Relaxed surfaces of Ti2O3 (Im-3m)

Miller indices refer to the conventional cell with roughly a = 8.1 Å. A slab's termination, or an adsorbate's site, needn't be the most stable one. Unless it was free, the lattice is the bulk crystal's, which may come from another functional.

A (100) slab (45 O and 30 Ti atoms), relaxed in r2SCAN with the first 25 atoms held:
75
Lattice="8.2054 0 0 0 8.2054 0 0 0 24.9936" pbc="T T F"
O 2.088 0 11.526
Ti 4.103 0 11.489
O 6.117 0 11.526
O 4.103 2.015 11.453
O 0 2.088 11.526
Ti 2.051 2.051 11.489
Ti 6.154 2.051 11.489
Ti 0 4.103 11.489
O 2.015 4.103 11.453
O 6.191 4.103 11.453
O 0 6.117 11.526
Ti 2.051 6.154 11.489
O 4.103 6.191 11.453
Ti 6.154 6.154 11.489
O 0 0 13.541
Ti 2.051 0 13.541
O 4.103 0 13.541
Ti 6.154 0 13.541
O 2.015 2.015 13.541
O 6.191 2.015 13.541
Ti 0 2.051 13.541
O 0 4.103 13.541
Ti 0 6.154 13.541
O 2.015 6.191 13.541
O 6.191 6.191 13.541
O 2.2 0 7.194
O 6.005 0 7.194
O 0 2.2 7.194
O 0 6.005 7.194
O 4.103 1.985 7.276
O 1.985 4.103 7.276
O 6.22 4.103 7.276
O 4.103 6.22 7.276
Ti 2.016 2.016 7.538
Ti 6.189 2.016 7.538
Ti 2.016 6.189 7.538
Ti 6.189 6.189 7.538
Ti 4.103 0 7.596
Ti 0 4.103 7.596
Ti 4.103 2.051 9.368
Ti 2.051 4.103 9.368
O 4.103 4.103 9.386
Ti 6.155 4.103 9.368
Ti 4.103 6.155 9.368
O 4.103 0 9.52
O 2.044 2.044 9.467
O 6.161 2.044 9.467
O 0 4.103 9.52
O 2.044 6.161 9.467
O 6.161 6.161 9.467
Ti 2.032 2.032 15.521
Ti 6.173 2.032 15.521
Ti 2.032 6.173 15.521
Ti 6.173 6.173 15.521
O 2.11 0 15.568
O 6.095 0 15.568
O 0 2.11 15.568
O 0 6.095 15.568
O 4.103 2.038 15.701
O 2.038 4.103 15.701
O 6.168 4.103 15.701
O 4.103 6.168 15.701
Ti 4.103 0 15.817
Ti 0 4.103 15.817
Ti 4.103 1.929 17.639
O 2.216 2.216 17.609
O 5.989 2.216 17.609
Ti 1.929 4.103 17.639
Ti 6.276 4.103 17.639
O 2.216 5.989 17.609
O 5.989 5.989 17.609
Ti 4.103 6.276 17.639
O 4.103 0 17.809
O 0 4.103 17.809
O 4.103 4.103 18.023

A (310) slab (60 O and 40 Ti atoms), relaxed in r2SCAN with the first 44 atoms held:
100
Lattice="8.2054 0 0 -4.1027 12.9739 0 0 0 26.3998" pbc="T T F"
O 0 11.653 11.219
O 4.103 5.19 11.265
Ti -2.051 11.677 11.265
Ti 2.051 11.677 11.265
O 4.103 11.7 11.312
Ti 0 0.649 11.914
O 2.015 0.66 11.879
O 6.191 0.66 11.879
Ti 4.103 7.136 11.914
O -2.088 7.171 11.926
O 2.088 7.171 11.926
O 4.103 2.641 12.54
O 0 2.548 12.586
Ti 2.051 2.595 12.563
Ti 6.154 2.595 12.563
Ti -2.051 9.082 12.563
O 0 9.082 12.563
Ti 2.051 9.082 12.563
O 4.103 9.082 12.563
O 2.088 4.529 13.246
Ti 4.103 4.541 13.212
O 6.117 4.529 13.246
O -2.088 10.993 13.2
O 2.088 10.993 13.2
Ti 4.103 11.028 13.212
O 4.103 6.464 13.814
O 0 0 13.86
Ti -2.051 6.487 13.86
O 0 6.51 13.907
Ti 2.051 6.487 13.86
Ti 0 1.946 14.509
O 2.015 1.981 14.521
O 6.191 1.981 14.521
O -2.015 8.445 14.474
Ti 0 8.433 14.509
O 2.015 8.445 14.474
O 4.103 10.426 15.134
O 0 3.892 15.158
Ti 2.051 3.892 15.158
O 4.103 3.892 15.158
Ti 6.154 3.892 15.158
O 0 10.333 15.181
Ti -2.051 10.379 15.158
Ti 2.051 10.379 15.158
O 0 0.381 7.259
O 0 12.966 7.464
Ti 2.035 0.342 7.653
Ti 6.17 0.342 7.653
O 2.015 2.271 7.969
O 6.191 2.271 7.969
Ti 0 2.083 8.275
O 0 4.052 8.555
O 4.103 4.109 8.628
Ti 1.971 4.049 8.884
Ti 6.235 4.049 8.884
O 2.198 6.027 9.099
O 6.007 6.027 9.099
O -2.005 12.33 9.325
O 2.005 12.33 9.325
Ti 0 12.675 9.391
Ti 4.103 5.89 9.504
O 0 8.008 9.804
Ti 2.033 1.376 9.897
Ti 6.172 1.376 9.897
O 4.103 7.848 9.886
O 4.103 1.478 10.004
O 0 1.353 10.07
Ti -2.021 7.76 10.102
Ti 2.021 7.76 10.102
Ti 4.103 3.349 10.568
O -1.991 9.745 10.554
O 1.991 9.745 10.554
O 2.038 3.314 10.653
O 6.167 3.314 10.653
Ti 0 9.649 10.812
O 1.875 5.743 15.701
O 6.33 5.743 15.701
Ti 0 6.066 15.809
O -2.026 12.278 15.869
O 2.026 12.278 15.869
Ti 4.103 12.303 15.913
Ti 1.934 1.253 16.384
Ti 6.271 1.253 16.384
O 0 1.317 16.497
O 0 7.803 16.508
O 4.103 1.285 16.621
O 2.251 3.209 16.956
O 5.955 3.209 16.956
Ti 0 9.603 17.001
O -1.877 9.871 17.149
O 1.877 9.871 17.149
Ti 4.103 3.08 17.309
Ti -2.238 11.654 17.715
Ti 2.238 11.654 17.715
O 4.103 11.602 17.848
O 0 11.563 18.098
O 2.199 0.446 18.321
O 6.006 0.446 18.321
Ti 4.103 0.539 18.373
O 4.103 2.349 18.928
